Relaxed structures from a DFT study of an adlayer of CH3C on Si-terminated C54-TiSi2(111)

They can include metastable forms and reference structures, such as a clean host or a free molecule. Learned potentials proposed many of the starting structures, and made any amorphous part.

A slab (C28H42Si48Ti24), relaxed in rev-vdW-DF2 with the first 30 atoms held:
142
Lattice="11.8869 0 0 -3.2621 11.4608 0 0 0 22.5" pbc="T T F"
Si 0.07 2.651 6
Si 6.014 2.651 6
Si 2.945 6.471 6
Si 8.889 6.471 6
Si -0.123 10.292 6
Si 5.82 10.292 6
Si 3.042 1.896 6.934
Si 8.986 1.896 6.934
Si -0.026 5.716 6.934
Si 5.917 5.716 6.934
Si 2.849 9.536 6.934
Si 8.792 9.536 6.934
Ti 5.072 0.384 7.256
Ti 11.016 0.384 7.256
Ti 2.004 4.204 7.256
Ti 7.947 4.204 7.256
Ti -1.065 8.024 7.256
Ti 4.879 8.024 7.256
Ti -0.968 3.448 8.19
Ti 4.975 3.448 8.19
Ti 1.907 7.269 8.19
Ti 7.85 7.269 8.19
Ti -1.162 11.089 8.19
Ti 4.782 11.089 8.19
Si 1.062 1.936 8.512
Si 7.005 1.936 8.512
Si 3.937 5.757 8.512
Si 9.88 5.757 8.512
Si 0.868 9.577 8.512
Si 6.812 9.577 8.512
Si 0.891 4.984 9.415
Si 6.781 4.996 9.377
Si -2.174 8.877 9.42
Si 3.791 8.886 9.434
Si 4.031 1.207 9.462
Si 9.944 1.195 9.459
Si 8.835 3.416 9.647
Si -0.184 7.242 9.669
Si 5.753 7.241 9.654
Si 2.874 3.418 9.758
Si 2.743 11.114 9.752
Si 8.663 11.124 9.797
Si 8.617 6.375 10.405
Si 2.667 6.47 10.447
Si -0.288 10.231 10.442
Si -0.01 2.741 10.733
Si 5.922 2.74 10.658
Si 5.776 10.367 10.664
Ti -1.126 5.024 11.004
Ti 4.739 4.988 11.049
Ti 2.054 1.065 11.129
Ti 7.942 1.168 11.135
Ti 7.754 8.694 11.083
Ti 1.861 8.883 11.215
Ti -1.232 8.196 11.831
Ti 4.825 8.181 11.807
Ti 4.981 0.581 11.947
Ti 7.86 4.257 11.874
Ti 1.876 4.391 12.026
Ti 11.016 0.376 12.11
Si 6.564 6.433 12.178
Si 9.928 2.835 12.283
Si 0.605 6.633 12.392
Si 3.728 10.427 12.543
Si 9.116 6.463 12.618
Si 3.611 2.716 12.723
Si 3.163 6.686 12.675
Si -0.2 10.588 12.729
Si 6.637 2.452 12.999
C -1.046 6.049 13.014
C 4.9 6.166 12.975
C 1.763 10.245 13.043
C 1.258 0.281 13.109
C 7.592 0.787 13.136
Si 0.788 2.2 13.07
Si -2.815 9.892 13.144
Si 6.522 9.634 13.154
C 10.927 2.072 13.629
C -1.086 9.22 13.611
C 4.771 9.322 13.622
C 5.01 2.067 13.726
C 7.734 5.601 13.659
C 1.814 6.078 13.679
C 2.103 3.2 13.849
C 7.691 4.105 13.925
C 4.843 5.477 14.329
H -0.14 4.691 14.427
H 5.615 4.706 14.397
H 3.898 4.933 14.419
C -1.022 5.34 14.367
C 7.752 9.935 14.407
C 8.122 0.631 14.546
H 9.999 4.67 14.451
C 1.565 0.396 14.647
H 7.722 7.567 14.619
C 1.825 9.963 14.553
H 5.701 11.391 14.579
H 2.6 0.728 14.796
H 1.956 8.9 14.768
H 8.513 1.581 14.899
C 7.704 6.505 14.907
C -0.991 8.67 15.021
H 2.641 10.504 15.047
C 10.729 2.121 15.145
H -0.142 7.984 15.115
C 4.612 8.834 15.053
H 0.912 10.291 15.069
H 0.921 1.092 15.197
C 4.947 1.782 15.22
H -1.025 6.021 15.232
H 4.924 6.162 15.188
C 1.791 6.302 15.185
H 3.774 8.133 15.17
H -1.81 10.901 15.162
H 7.383 0.282 15.285
H -1.897 8.091 15.263
H 9.856 2.719 15.424
C 2.202 3.383 15.352
C 7.62 3.793 15.408
H 1.63 7.362 15.424
H 5.516 8.295 15.377
H 4.076 1.183 15.521
H 6.809 6.339 15.52
H 10.607 1.13 15.605
H 5.822 1.226 15.577
H 7.486 2.737 15.648
H 8.578 6.313 15.55
H -0.313 2.609 15.656
H 3.051 4 15.67
H 0.999 5.758 15.707
H 2.737 6.031 15.671
H 4.903 2.713 15.813
H 1.3 3.858 15.764
H -0.878 9.428 15.818
H 4.454 9.646 15.785
H 2.315 2.43 15.889
H 8.531 4.143 15.922
H 6.784 4.322 15.895
C 7.666 10.066 15.902
H 6.693 10.456 16.24
H 8.448 10.702 16.345
H 7.775 9.069 16.375

A slab (C28H42Si48Ti24), relaxed in rev-vdW-DF2 with the first 30 atoms held:
142
Lattice="11.8869 0 0 -3.2621 11.4608 0 0 0 22.5" pbc="T T F"
Si 0.07 2.651 6
Si 6.014 2.651 6
Si 2.945 6.471 6
Si 8.889 6.471 6
Si -0.123 10.292 6
Si 5.82 10.292 6
Si 3.042 1.896 6.934
Si 8.986 1.896 6.934
Si -0.026 5.716 6.934
Si 5.917 5.716 6.934
Si 2.849 9.536 6.934
Si 8.792 9.536 6.934
Ti 5.072 0.384 7.256
Ti 11.016 0.384 7.256
Ti 2.004 4.204 7.256
Ti 7.947 4.204 7.256
Ti -1.065 8.024 7.256
Ti 4.879 8.024 7.256
Ti -0.968 3.448 8.19
Ti 4.975 3.448 8.19
Ti 1.907 7.269 8.19
Ti 7.85 7.269 8.19
Ti -1.162 11.089 8.19
Ti 4.782 11.089 8.19
Si 1.062 1.936 8.512
Si 7.005 1.936 8.512
Si 3.937 5.757 8.512
Si 9.88 5.757 8.512
Si 0.868 9.577 8.512
Si 6.812 9.577 8.512
Si 4.005 1.222 9.409
Si 9.943 1.185 9.423
Si 0.934 5.022 9.413
Si 6.844 5.035 9.42
Si -2.146 8.836 9.452
Si 3.78 8.849 9.462
Si 8.887 3.452 9.611
Si 8.609 11.08 9.737
Si 2.918 3.456 9.798
Si -0.115 7.304 9.775
Si 5.8 7.265 9.81
Si 2.685 11.115 9.773
Si 5.944 2.711 10.516
Si 8.752 6.459 10.521
Si -0.259 10.269 10.506
Si 2.817 6.406 10.559
Si 5.687 10.341 10.616
Si -0.108 2.724 10.657
Ti 1.981 1.103 10.892
Ti -1.055 5.06 10.971
Ti 7.757 8.78 11.048
Ti 7.912 1.186 11.064
Ti 4.884 4.923 11.17
Ti 1.888 8.843 11.204
Ti 8.087 4.107 11.826
Ti 10.726 0.612 11.943
Ti 4.776 0.838 12.008
Ti 1.748 4.142 12.03
Ti 4.549 8.05 12.02
Ti -1.389 8.1 11.97
Si 0.913 6.715 12.165
Si 6.845 6.659 12.196
Si 3.616 10.487 12.434
C 9.076 1.924 12.581
Si 0.161 10.102 12.747
Si 0.83 1.832 12.848
C 2.743 1.836 12.846
Si 6.225 3.097 12.848
Si -2.732 10.216 12.827
Si 10.268 3.383 12.912
Si 9.428 5.95 13.007
Si 6.448 9.834 12.956
Si 3.433 5.941 13.105
C -0.634 6.37 13.146
C 2.407 7.515 13.069
C 8.326 7.476 13.124
C 5.298 6.345 13.227
Si 3.823 3.357 13.319
C 1.844 10.622 13.255
C 4.778 9.642 13.66
C -1.244 9.647 13.765
C 7.709 10.778 13.849
C -0.105 2.917 13.905
C 8.949 4.452 13.887
C 8.64 1.491 14.005
H 8.44 0.416 14.074
C 5.197 2.453 14.136
C 2.865 4.634 14.208
C 2.576 1.306 14.337
H 7.729 2.007 14.336
H 1.691 0.659 14.512
C 2.161 7.815 14.54
H 3.423 0.669 14.596
C -0.345 6.136 14.64
C 8.096 7.854 14.59
C 5.69 5.937 14.659
H 1.261 8.418 14.692
H 9.404 1.722 14.762
H 0.545 5.515 14.758
H 6.766 5.789 14.768
H 7.031 8.013 14.807
C 2.111 10.811 14.754
H 6.123 0.136 14.886
H 8.606 8.768 14.883
H 5.212 4.999 14.965
H 3.007 8.333 14.979
H 2.537 2.119 15.072
H 2.034 6.898 15.128
H -1.171 5.631 15.158
H -0.181 7.088 15.155
C 4.912 9.596 15.192
C 8.537 4.248 15.34
H 8.442 7.064 15.28
C -1.1 9.493 15.279
H 2.475 9.928 15.272
H 1.217 11.126 15.31
C 7.812 11.173 15.304
C -0.101 2.947 15.418
H 5.379 6.71 15.386
H 0.036 0.382 15.503
H 7.513 3.867 15.459
H 5.962 9.489 15.5
C 5.412 2.301 15.625
H -0.047 9.431 15.588
H 10.174 0.224 15.672
C 2.664 4.65 15.726
H -1.585 8.591 15.678
H 4.398 8.756 15.685
H 4.556 10.518 15.68
H 10.944 2.371 15.833
H -0.222 3.966 15.805
H -1.528 10.349 15.829
H 6.396 1.88 15.893
H 0.81 2.537 15.869
H 9.193 3.537 15.864
H 8.593 5.182 15.927
H 7.952 10.292 15.957
H 4.651 1.67 16.112
H 5.352 3.287 16.121
H 1.677 4.991 16.072
H 2.813 3.66 16.186
H 3.4 5.317 16.208

A slab (C30H45Si48Ti24), relaxed in rev-vdW-DF2 with the first 30 atoms held:
147
Lattice="11.8869 0 0 -3.2621 11.4608 0 0 0 22.5" pbc="T T F"
Si 0.07 2.651 6
Si 6.014 2.651 6
Si 2.945 6.471 6
Si 8.889 6.471 6
Si -0.123 10.292 6
Si 5.82 10.292 6
Si 3.042 1.896 6.934
Si 8.986 1.896 6.934
Si -0.026 5.716 6.934
Si 5.917 5.716 6.934
Si 2.849 9.536 6.934
Si 8.792 9.536 6.934
Ti 5.072 0.384 7.256
Ti 11.016 0.384 7.256
Ti 2.004 4.204 7.256
Ti 7.947 4.204 7.256
Ti -1.065 8.024 7.256
Ti 4.879 8.024 7.256
Ti -0.968 3.448 8.19
Ti 4.975 3.448 8.19
Ti 1.907 7.269 8.19
Ti 7.85 7.269 8.19
Ti -1.162 11.089 8.19
Ti 4.782 11.089 8.19
Si 1.062 1.936 8.512
Si 7.005 1.936 8.512
Si 3.937 5.757 8.512
Si 9.88 5.757 8.512
Si 0.868 9.577 8.512
Si 6.812 9.577 8.512
Si 4.058 1.185 9.443
Si 9.886 1.229 9.407
Si 0.879 4.985 9.44
Si -2.108 8.838 9.446
Si 3.791 8.824 9.414
Si 6.908 5.026 9.456
Si 2.904 3.41 9.671
Si -0.11 7.237 9.735
Si 5.806 7.263 9.718
Si 8.628 11.052 9.67
Si 8.884 3.543 9.908
Si 2.727 11.089 9.871
Si -0.156 2.564 10.492
Si 2.776 6.365 10.493
Si 5.629 10.198 10.5
Si -0.158 10.367 10.618
Si 5.987 2.754 10.68
Si 8.886 6.571 10.714
Ti 1.953 1.104 10.835
Ti 4.812 4.931 10.91
Ti 7.949 1.108 11.046
Ti 1.862 8.692 11.019
Ti 7.767 8.869 11.056
Ti -0.932 4.928 11.296
Ti 10.722 0.417 11.901
Ti 1.822 4.099 11.879
Ti 4.612 7.955 11.901
Ti -0.978 8.184 11.901
Ti 4.758 0.82 12.13
Ti 7.533 4.802 12.212
Si 1.037 6.632 12.339
Si -2.113 10.475 12.353
Si 3.587 10.491 12.445
C 2.635 1.924 12.75
Si 0.714 2.034 12.732
Si 9.985 2.815 12.722
C 5.613 5.842 12.719
Si 3.562 5.83 12.917
Si 6.149 9.829 12.932
Si 0.749 9.924 12.906
Si 6.993 2.391 12.998
Si 4.027 3.297 12.995
C -0.056 3.823 13.018
Si 9.602 6.291 12.999
C 2.642 7.491 13.007
C 8.028 10.05 12.998
C 5.213 11.447 12.981
Si 6.901 7.394 13.066
C -0.541 6.787 13.439
C -0.916 9.807 13.631
C 11.164 1.452 13.703
C 8.455 3.271 13.714
C 2.178 10.747 13.698
C 5.381 2.305 13.841
C 5.679 8.461 13.984
C 3.13 4.534 14.061
C 5.918 5.315 14.121
C 8.268 6.689 14.099
C 2.62 1.355 14.202
H 6.921 4.826 14.186
C 8.348 0.399 14.447
H 1.775 0.674 14.373
H 3.511 0.741 14.387
C 2.522 7.946 14.446
C 0.166 4.095 14.497
H 5.211 4.572 14.468
C 8.223 9.89 14.512
H 0.721 5.016 14.628
H 3.202 8.768 14.646
H 7.372 0.849 14.664
H 9.084 1.149 14.703
H 1.51 8.301 14.678
H 8.615 8.89 14.715
H 5.955 6.104 14.881
H -2.974 10.638 14.904
H 2.596 2.141 14.97
H 0.769 3.318 14.982
C -0.543 6.802 14.975
H -0.765 4.163 15.07
H 7.297 10.003 15.095
H 5.203 11.013 15.146
C 11.194 1.396 15.226
C 8.526 3.523 15.219
H 2.757 7.142 15.162
C -0.856 9.789 15.162
C 2.176 10.858 15.224
H -1.179 7.62 15.308
C 5.384 2.363 15.375
H -0.952 5.905 15.443
H 0.452 6.942 15.413
H 9.34 4.209 15.49
C 5.328 8.39 15.457
H 0.082 9.357 15.535
H 4.609 0.008 15.598
H 10.628 0.54 15.613
H 0.328 1.294 15.629
H 7.61 3.974 15.625
C 2.928 4.618 15.562
C 8.233 6.616 15.618
H -0.899 10.806 15.587
H 10.765 2.284 15.705
H 5.456 3.397 15.748
H -1.658 9.237 15.664
H 2.054 9.88 15.709
H 3.088 11.277 15.654
H 6.238 1.838 15.825
H 4.482 1.948 15.844
H 8.677 2.601 15.803
H 4.834 7.449 15.755
H 4.649 9.192 15.789
H 2.172 5.361 15.861
H 2.621 3.673 16.04
H 7.346 6.112 16.031
H 3.866 4.923 16.067
H 9.1 6.109 16.054
H 8.219 7.63 16.053
H 6.234 8.478 16.083

A slab (C30H45Si48Ti24), relaxed in rev-vdW-DF2 with the first 30 atoms held:
147
Lattice="11.8869 0 0 -3.2621 11.4608 0 0 0 22.5" pbc="T T F"
Si 0.07 2.651 6
Si 6.014 2.651 6
Si 2.945 6.471 6
Si 8.889 6.471 6
Si -0.123 10.292 6
Si 5.82 10.292 6
Si 3.042 1.896 6.934
Si 8.986 1.896 6.934
Si -0.026 5.716 6.934
Si 5.917 5.716 6.934
Si 2.849 9.536 6.934
Si 8.792 9.536 6.934
Ti 5.072 0.384 7.256
Ti 11.016 0.384 7.256
Ti 2.004 4.204 7.256
Ti 7.947 4.204 7.256
Ti -1.065 8.024 7.256
Ti 4.879 8.024 7.256
Ti -0.968 3.448 8.19
Ti 4.975 3.448 8.19
Ti 1.907 7.269 8.19
Ti 7.85 7.269 8.19
Ti -1.162 11.089 8.19
Ti 4.782 11.089 8.19
Si 1.062 1.936 8.512
Si 7.005 1.936 8.512
Si 3.937 5.757 8.512
Si 9.88 5.757 8.512
Si 0.868 9.577 8.512
Si 6.812 9.577 8.512
Si 4.018 1.211 9.418
Si 0.904 5.019 9.386
Si 6.901 5.023 9.447
Si -2.121 8.831 9.445
Si 3.772 8.839 9.44
Si 9.841 1.173 9.452
Si 2.883 3.415 9.614
Si -0.17 7.259 9.745
Si 5.784 7.265 9.707
Si 8.668 11.056 9.704
Si 8.88 3.475 9.834
Si 2.715 11.089 9.753
Si -0.225 2.51 10.414
Si 2.762 6.371 10.469
Si 5.921 2.731 10.634
Si 5.595 10.231 10.555
Si 8.828 6.529 10.747
Si -0.216 10.365 10.656
Ti 1.979 1.212 10.959
Ti 4.848 4.992 10.958
Ti 7.726 8.805 10.975
Ti 7.895 1.129 11.143
Ti -1.002 4.91 11.078
Ti 1.772 8.687 11.077
Ti 1.828 4.252 11.822
Ti 10.829 0.412 11.95
Ti 4.974 0.583 11.928
Ti 4.67 8.034 12.017
Ti -1.042 8.189 11.992
Si 3.816 2.844 12.2
Ti 8.204 4.185 12.244
Si -2.062 10.603 12.428
Si 6.945 6.686 12.496
Si 3.76 10.568 12.567
Si -0.176 2.932 12.67
C 1.821 2.462 12.784
Si 3.378 6.047 12.797
Si 0.828 6.529 12.775
C 5.234 5.867 12.894
C 2.531 7.798 12.939
Si 6.316 9.815 12.891
C 8.172 9.819 12.958
Si 0.832 9.933 13.022
Si 6.554 2.359 13.114
C 10.255 4.226 13.098
Si 9.848 6.117 13.104
C 5.396 11.448 13.244
Si 9.123 1.977 13.256
C 4.815 2.254 13.61
C 10.924 1.602 13.709
C 2.01 5.222 13.685
C -0.828 10.134 13.729
C 2.265 10.828 13.722
C 8.117 6.036 13.756
C 5.379 8.586 13.846
C -0.65 7.085 13.863
H 2.888 1.099 14.019
C 1.971 1.69 14.053
H 1.172 0.956 14.152
C 7.842 2.788 14.297
C 5.232 5.238 14.29
C 8.371 9.189 14.341
H 4.412 4.523 14.367
H 6.144 4.647 14.432
C 2.491 8.094 14.441
H 9.354 8.714 14.399
H 7.645 8.397 14.506
C 10.587 4.25 14.622
H 3.167 8.911 14.669
H -0.218 4.212 14.806
H 1.499 8.402 14.797
C 5.389 11.342 14.813
H 1.985 2.309 14.961
C 4.51 2.359 15.104
H 10.13 3.405 15.132
H 5.122 5.951 15.117
H 2.795 7.234 15.057
H 4.68 10.579 15.131
C 11.203 1.406 15.217
C 1.947 5.015 15.186
H 10.242 5.134 15.16
H 8.272 9.908 15.173
C -0.87 10.296 15.247
H 6.375 11.039 15.186
C 2.392 11.142 15.2
H 8.374 0.799 15.335
H 3.794 3.164 15.306
C 8.021 6.07 15.284
C 5.462 8.305 15.318
H 11.602 0.401 15.43
H 6.235 0.588 15.4
C -0.642 7.287 15.372
H 4.058 1.468 15.546
H 1.53 4.032 15.463
H 6.191 7.504 15.487
H -0.891 11.364 15.513
H 0.048 2.118 15.621
H 5.402 2.582 15.695
H 2.941 5.069 15.66
H 1.326 5.765 15.692
H 7.016 5.893 15.674
H 8.342 7.045 15.686
H -1.585 7.731 15.724
H -1.736 9.853 15.748
H 0.016 9.878 15.741
H 1.412 11.276 15.664
H 10.303 1.519 15.838
C 7.732 3.016 15.794
H 8.647 5.325 15.779
H 0.153 7.936 15.75
H 4.523 7.952 15.768
H 2.866 10.325 15.771
H -0.537 6.342 15.93
H 5.83 9.145 15.927
H 7 3.793 16.056
H 7.4 2.105 16.327
H 8.677 3.314 16.274

A slab (C30H45Si48Ti24), relaxed in rev-vdW-DF2 with the first 30 atoms held:
147
Lattice="11.8869 0 0 -3.2621 11.4608 0 0 0 22.5" pbc="T T F"
Si 0.07 2.651 6
Si 6.014 2.651 6
Si 2.945 6.471 6
Si 8.889 6.471 6
Si -0.123 10.292 6
Si 5.82 10.292 6
Si 3.042 1.896 6.934
Si 8.986 1.896 6.934
Si -0.026 5.716 6.934
Si 5.917 5.716 6.934
Si 2.849 9.536 6.934
Si 8.792 9.536 6.934
Ti 5.072 0.384 7.256
Ti 11.016 0.384 7.256
Ti 2.004 4.204 7.256
Ti 7.947 4.204 7.256
Ti -1.065 8.024 7.256
Ti 4.879 8.024 7.256
Ti -0.968 3.448 8.19
Ti 4.975 3.448 8.19
Ti 1.907 7.269 8.19
Ti 7.85 7.269 8.19
Ti -1.162 11.089 8.19
Ti 4.782 11.089 8.19
Si 1.062 1.936 8.512
Si 7.005 1.936 8.512
Si 3.937 5.757 8.512
Si 9.88 5.757 8.512
Si 0.868 9.577 8.512
Si 6.812 9.577 8.512
Si 4.053 1.185 9.447
Si 9.878 1.214 9.4
Si 0.891 4.995 9.428
Si -2.099 8.835 9.437
Si 3.788 8.819 9.417
Si 6.914 5.033 9.452
Si 2.9 3.417 9.675
Si 5.809 7.261 9.702
Si 8.639 11.06 9.661
Si -0.124 7.253 9.767
Si 8.852 3.507 9.865
Si 2.731 11.089 9.86
Si -0.156 2.53 10.481
Si 2.754 6.353 10.509
Si 5.629 10.198 10.489
Si -0.179 10.349 10.622
Si 6.014 2.758 10.667
Si 8.907 6.608 10.732
Ti 1.964 1.12 10.857
Ti 4.818 4.928 10.913
Ti 1.867 8.695 11.038
Ti 7.778 8.873 10.996
Ti 7.96 1.088 11.061
Ti -1.021 4.899 11.109
Ti 10.738 0.4 11.903
Ti 1.767 4.14 11.872
Ti 4.664 7.916 11.903
Ti -0.986 8.199 12
Ti 4.83 0.819 12.103
Ti 7.573 4.813 12.269
Si -2.092 10.519 12.35
Si 3.598 10.492 12.436
Si 1.048 6.664 12.521
Si 0.667 2.09 12.741
Si 9.966 2.78 12.722
C 5.67 5.802 12.689
C 2.578 1.957 12.772
Si 3.559 5.826 12.906
Si 6.192 9.775 12.901
Si 0.753 9.95 12.915
Si 6.951 2.407 12.977
Si 3.976 3.304 13.003
C -0.171 3.884 12.95
Si 7.11 7.352 12.961
C 2.732 7.533 12.998
C 8.064 10.002 12.959
C 5.244 11.377 12.988
Si 10.002 6.123 13.128
C -0.912 9.871 13.641
C 11.156 1.415 13.703
C 8.444 3.235 13.723
C 2.19 10.765 13.693
C 5.341 2.309 13.826
C -0.366 6.917 13.8
C 5.813 8.346 13.913
C 8.432 6.486 13.951
C 3.12 4.56 14.074
C 5.961 5.31 14.093
C 2.56 1.403 14.226
H 6.938 4.76 14.164
C 8.356 0.346 14.441
H 1.712 0.726 14.394
H 3.448 0.788 14.413
C 0.034 4.181 14.434
C 2.68 8.014 14.433
H 5.223 4.612 14.474
H 0.696 5.034 14.538
C 8.227 9.87 14.483
H 7.394 0.842 14.618
H 3.386 8.823 14.609
H 9.115 1.066 14.708
H 1.688 8.399 14.676
H 8.601 8.874 14.735
H 6.071 6.113 14.824
H -2.972 10.622 14.869
H 2.527 2.192 14.991
H 0.52 3.357 14.971
H -0.895 4.419 14.976
H 7.293 10.019 15.045
C 11.175 1.39 15.229
C 8.474 3.404 15.244
H 2.903 7.211 15.153
C -0.885 9.874 15.171
C 2.186 10.885 15.216
H 5.153 10.966 15.153
C -0.285 7.049 15.318
C 5.341 2.367 15.361
C 5.504 8.261 15.398
C 8.413 6.466 15.484
H 10.641 0.522 15.636
H 0.31 1.334 15.639
H 7.586 3.919 15.635
H 9.336 3.989 15.586
C 2.854 4.669 15.56
H -1.618 9.216 15.643
H 0.09 9.572 15.564
H -1.072 10.876 15.591
H 1.319 11.446 15.581
H 3.067 11.364 15.644
H 10.712 2.274 15.686
H 5.386 3.403 15.731
H 4.934 7.366 15.697
H -1.209 7.468 15.719
H 0.53 7.67 15.699
H 2.127 9.904 15.71
H 4.448 1.932 15.827
H 6.207 1.865 15.812
H 8.514 2.446 15.785
H 2.14 5.468 15.815
H -0.165 6.075 15.818
H 4.905 9.114 15.758
H 9.273 5.934 15.908
H 7.522 5.998 15.927
H 8.447 7.484 15.905
H 2.456 3.751 16.023
H 6.429 8.264 15.999
H 3.788 4.909 16.106

A slab (C30H45Si48Ti24), relaxed in rev-vdW-DF2 with the first 30 atoms held:
147
Lattice="11.8869 0 0 -3.2621 11.4608 0 0 0 22.5" pbc="T T F"
Si 0.07 2.651 6
Si 6.014 2.651 6
Si 2.945 6.471 6
Si 8.889 6.471 6
Si -0.123 10.292 6
Si 5.82 10.292 6
Si 3.042 1.896 6.934
Si 8.986 1.896 6.934
Si -0.026 5.716 6.934
Si 5.917 5.716 6.934
Si 2.849 9.536 6.934
Si 8.792 9.536 6.934
Ti 5.072 0.384 7.256
Ti 11.016 0.384 7.256
Ti 2.004 4.204 7.256
Ti 7.947 4.204 7.256
Ti -1.065 8.024 7.256
Ti 4.879 8.024 7.256
Ti -0.968 3.448 8.19
Ti 4.975 3.448 8.19
Ti 1.907 7.269 8.19
Ti 7.85 7.269 8.19
Ti -1.162 11.089 8.19
Ti 4.782 11.089 8.19
Si 1.062 1.936 8.512
Si 7.005 1.936 8.512
Si 3.937 5.757 8.512
Si 9.88 5.757 8.512
Si 0.868 9.577 8.512
Si 6.812 9.577 8.512
Si 4.009 1.205 9.438
Si 0.912 5.026 9.38
Si -2.117 8.834 9.442
Si 3.751 8.843 9.45
Si 9.831 1.185 9.462
Si 6.898 5.027 9.45
Si 2.899 3.415 9.621
Si 5.784 7.246 9.692
Si 8.673 11.054 9.692
Si 8.877 3.475 9.811
Si -0.176 7.261 9.755
Si 2.7 11.095 9.763
Si -0.21 2.525 10.402
Si 2.764 6.394 10.458
Si 5.589 10.203 10.531
Si 5.931 2.726 10.651
Si 8.845 6.542 10.701
Si -0.247 10.386 10.688
Ti 1.967 1.235 11.015
Ti 4.839 4.99 10.975
Ti 7.717 8.802 10.957
Ti -0.993 4.91 11.06
Ti 1.734 8.717 11.09
Ti 7.883 1.091 11.195
Ti 1.853 4.279 11.784
Ti 10.815 0.428 11.874
Ti 4.637 8.064 11.938
Ti 5.03 0.558 11.999
Ti -1.085 8.2 12.001
Ti 8.157 4.231 12.177
Si 3.833 2.824 12.257
Si 6.9 6.675 12.372
Si -2.086 10.656 12.494
Si -0.094 2.953 12.667
Si 0.762 6.48 12.737
C 1.885 2.469 12.801
Si 3.358 6.074 12.797
Si 6.315 9.909 12.84
Si 3.78 10.473 12.825
C 5.201 5.983 12.928
C 2.488 7.798 12.881
C 8.159 9.802 12.93
Si 6.581 2.402 13.089
C 10.219 4.178 13.088
Si 9.812 6.086 13.072
Si 0.752 9.969 13.058
C 8.683 0.138 13.194
Si 9.206 2.17 13.213
C 10.975 1.602 13.613
C 4.866 2.24 13.646
C 1.982 5.238 13.676
C 8.066 6.06 13.656
C 5.02 8.989 13.736
C -0.893 10.18 13.808
C -0.698 7.049 13.853
C 2.189 10.83 13.852
C 7.856 2.896 14.245
C 2.078 2.173 14.268
C 5.231 5.303 14.305
C 8.246 9.116 14.299
H 2.462 1.16 14.419
H 4.417 4.574 14.37
H 6.154 4.723 14.422
C 2.365 8.055 14.374
H 7.47 8.354 14.393
H 9.199 8.581 14.383
C 10.511 4.244 14.626
H 2.956 8.912 14.643
H 2.768 2.884 14.712
H 1.336 8.3 14.668
C 8.565 0.254 14.751
H 0.499 0.509 14.837
H 1.163 2.297 14.847
H -0.346 4.562 14.81
C 11.387 0.943 14.917
H 7.522 0.429 15.014
H 2.703 7.225 15.007
H 10.379 3.268 15.109
H 10.739 0.104 15.172
H 9.113 1.072 15.225
C 4.786 2.24 15.167
H 9.856 4.932 15.176
C 1.903 5.071 15.187
H 5.136 5.986 15.162
C 7.87 6.23 15.169
C 5.03 8.714 15.234
H 8.147 9.799 15.156
C -1.002 10.248 15.327
H 5.648 10.807 15.25
H 6.938 6.753 15.412
C -0.693 7.227 15.368
C 2.119 10.91 15.376
H 1.309 4.201 15.498
H 4.661 7.705 15.462
H 4.003 1.605 15.589
H 5.724 1.916 15.618
H 4.599 3.25 15.569
H 2.9 4.931 15.638
H 8.669 6.839 15.612
C 7.773 3.089 15.745
H 7.853 5.296 15.731
H 1.456 5.938 15.691
H -1.56 7.804 15.713
H 6.042 8.788 15.663
H -1.939 9.868 15.744
H -0.939 11.296 15.666
H 1.167 11.332 15.698
H 11.388 1.619 15.799
H 0.18 7.754 15.771
H 4.401 9.396 15.824
H -0.19 9.721 15.839
H 6.155 0.056 15.86
H -0.729 6.268 15.909
H 2.178 9.921 15.862
H 6.906 3.69 16.055
H 8.665 3.551 16.191
H 7.655 2.121 16.265
